Relaxed point defects in Ag2HgSnSe2Te2 (P1)

Each is one defect in a periodic cell, named by the atoms that it adds and removes. Nearby atoms may have rearranged, and its site needn't be the most stable one. Unless it was free, the lattice is the bulk crystal's, which may come from another functional.

Hg in place of one Ag atom (Ag23Hg13Se24Sn12Te24, charge +1), relaxed in r2SCAN+rVV10:
96
Lattice="9.4399 -9.4176 -6.2788 6.3351 6.1681 -12.3248 6.2495 6.3534 12.3756" pbc="T T T"
Te 10.921 1.426 -13.973
Se 14.136 -1.636 -13.878
Ag 12.663 -6.213 -12.415
Sn 15.624 -3.156 -12.437
Ag 12.683 0.046 -12.364
Sn 9.359 3.067 -12.372
Te 11.118 -1.684 -10.87
Se 7.954 1.534 -10.855
Se 14.254 1.525 -10.882
Te 11.136 4.549 -10.848
Ag 12.569 -3.465 -9.347
Hg 9.511 -0.031 -9.289
Hg 15.816 -0.029 -9.295
Ag 12.556 2.745 -9.329
Ag 6.286 2.778 -9.275
Hg 9.459 6.14 -9.3
Te 7.758 -1.649 -7.818
Te 14.04 -1.632 -7.842
Te 14.009 4.57 -7.781
Se 10.997 -4.729 -7.712
Se 10.99 1.527 -7.667
Se 17.282 1.55 -7.694
Te 7.748 4.592 -7.742
Ag 9.501 -9.302 -6.261
Sn 12.455 -6.296 -6.292
Ag 15.851 -2.989 -6.278
Sn 18.77 0.033 -6.256
Ag 9.517 -3.043 -6.221
Sn 6.194 -0.013 -6.206
Sn 12.488 0.013 -6.228
Ag 9.536 3.208 -6.166
Ag 15.812 3.221 -6.184
Sn 12.51 6.253 -6.161
Se 11.042 -7.794 -4.753
Te 14.159 -4.657 -4.788
Te 7.941 -4.754 -4.713
Se 4.795 -1.553 -4.688
Se 11.07 -1.547 -4.74
Se 17.345 -1.5 -4.744
Te 7.959 1.479 -4.673
Te 14.227 1.512 -4.674
Se 4.782 4.704 -4.66
Se 11.076 4.719 -4.676
Se 17.37 4.708 -4.707
Te 7.959 7.734 -4.618
Te 14.25 7.754 -4.62
Ag 9.364 -6.544 -3.183
Ag 9.409 -0.307 -3.159
Hg 6.337 -3.12 -3.102
Hg 12.544 -3.055 -3.06
Ag 3.121 -0.309 -3.12
Ag 15.695 -0.244 -3.149
Hg 6.343 3.139 -3.115
Hg 18.917 3.142 -3.116
Hg 12.627 3.155 -3.063
Ag 9.412 5.96 -3.085
Ag 15.722 5.955 -3.119
Hg 12.645 9.39 -2.994
Te 10.842 -4.74 -1.65
Te 4.603 1.517 -1.617
Te 10.845 1.539 -1.626
Te 17.167 1.548 -1.635
Te 10.874 7.774 -1.561
Se 7.829 -1.546 -1.507
Se 14.124 -1.532 -1.533
Se 7.815 4.699 -1.469
Se 14.121 4.725 -1.484
Ag 12.624 -6.127 -0.073
Sn 9.298 -3.072 -0.054
Sn 15.555 -3.078 -0.057
Ag 6.354 0.128 -0.011
Ag 12.635 0.164 -0.044
Sn 9.303 3.194 -0.016
Sn 15.602 3.195 -0.041
Ag 12.659 6.4 0.02
Se 14.214 1.618 1.448
Te 11.071 -1.574 1.464
Se 7.933 1.592 1.512
Te 11.103 4.641 1.521
Te 11.086 10.916 1.579
Ag 12.52 -3.355 2.993
Ag 12.581 2.866 3.047
Hg 9.541 6.403 3.015
Hg 15.748 0.067 3.05
Hg 6.248 2.997 3.079
Hg 9.51 -0.017 3.183
Te 13.999 -1.552 4.513
Te 7.824 4.776 4.642
Se 4.637 1.578 4.684
Se 10.981 1.626 4.675
Se 10.956 7.886 4.745
Sn 12.448 0.087 6.129
Ag 9.535 3.263 6.209
Se 4.741 4.762 7.708
Te 7.904 7.82 7.735
Se 7.798 4.802 10.9

Ag in place of one Hg atom (Ag25Hg11Se24Sn12Te24, charge -1), relaxed in r2SCAN+rVV10:
96
Lattice="9.4399 -9.4176 -6.2788 6.3351 6.1681 -12.3248 6.2495 6.3534 12.3756" pbc="T T T"
Te 10.929 1.441 -13.976
Se 14.164 -1.633 -13.88
Ag 12.658 -6.213 -12.418
Sn 15.624 -3.171 -12.426
Ag 12.69 0.041 -12.37
Sn 9.357 3.067 -12.358
Te 11.104 -1.677 -10.86
Se 7.949 1.523 -10.853
Se 14.23 1.539 -10.877
Te 11.101 4.587 -10.828
Ag 12.573 -3.45 -9.33
Hg 15.761 -0.037 -9.299
Ag 6.288 2.792 -9.27
Ag 12.585 2.817 -9.314
Hg 9.504 -0.033 -9.241
Hg 9.491 6.266 -9.246
Te 7.735 -1.648 -7.8
Te 14.031 -1.641 -7.799
Te 7.761 4.621 -7.76
Te 14.047 4.618 -7.775
Se 11.004 -4.722 -7.695
Se 17.277 1.53 -7.697
Se 10.997 1.556 -7.686
Ag 9.505 -9.298 -6.27
Sn 12.508 -6.23 -6.241
Ag 15.753 -3.103 -6.199
Ag 9.513 -3.03 -6.196
Sn 6.182 0.003 -6.194
Sn 12.421 -0.012 -6.214
Sn 18.743 -0.001 -6.24
Ag 9.517 3.207 -6.167
Ag 15.798 3.202 -6.182
Sn 12.467 6.253 -6.168
Se 11.046 -7.791 -4.788
Te 7.96 -4.788 -4.694
Se 4.799 -1.57 -4.692
Se 11.097 -1.584 -4.714
Te 7.949 1.484 -4.65
Te 14.225 1.467 -4.695
Se 11.078 4.691 -4.659
Se 17.362 4.702 -4.697
Se 4.783 4.695 -4.644
Te 14.232 7.747 -4.627
Te 7.948 7.751 -4.621
Ag 9.434 -0.327 -3.165
Ag 9.472 -6.507 -3.116
Hg 6.388 -3.102 -3.094
Ag 12.661 -3.01 -3.146
Ag 3.126 -0.317 -3.116
Ag 15.669 -0.313 -3.149
Hg 12.632 3.098 -3.083
Hg 18.914 3.147 -3.085
Ag 9.409 5.968 -3.098
Ag 15.7 5.967 -3.119
Hg 12.612 9.422 -3.058
Hg 6.33 3.12 -3.04
Te 10.944 -4.63 -1.749
Te 4.58 1.505 -1.59
Te 10.877 1.498 -1.6
Te 17.141 1.532 -1.641
Te 10.884 7.788 -1.57
Se 14.094 -1.552 -1.517
Se 7.849 -1.548 -1.487
Se 7.833 4.703 -1.464
Se 14.116 4.697 -1.485
Ag 12.589 -6.083 -0.104
Sn 9.333 -3.145 -0.1
Sn 15.569 -3.039 -0.089
Ag 6.376 0.135 -0.009
Ag 12.684 0.12 -0.011
Sn 9.313 3.17 -0.02
Sn 15.595 3.181 -0.025
Ag 12.649 6.383 0.016
Te 11.068 -1.613 1.451
Se 7.921 1.622 1.499
Se 14.211 1.633 1.497
Te 11.062 4.674 1.528
Se 7.892 7.859 1.529
Te 4.724 4.682 1.626
Te 11.07 10.917 1.572
Ag 12.522 -3.365 2.997
Ag 6.229 2.885 3.043
Ag 12.518 2.884 3.043
Hg 9.484 0.03 3.051
Hg 15.793 0.066 3.08
Hg 9.431 6.298 3.138
Te 13.988 -1.541 4.513
Te 7.69 4.691 4.611
Se 4.664 1.626 4.711
Se 10.94 1.619 4.681
Se 10.948 7.877 4.73
Sn 12.43 0.1 6.133
Ag 9.478 3.308 6.184
Se 4.737 4.797 7.687
Te 7.921 7.821 7.749
Se 7.791 4.78 10.895
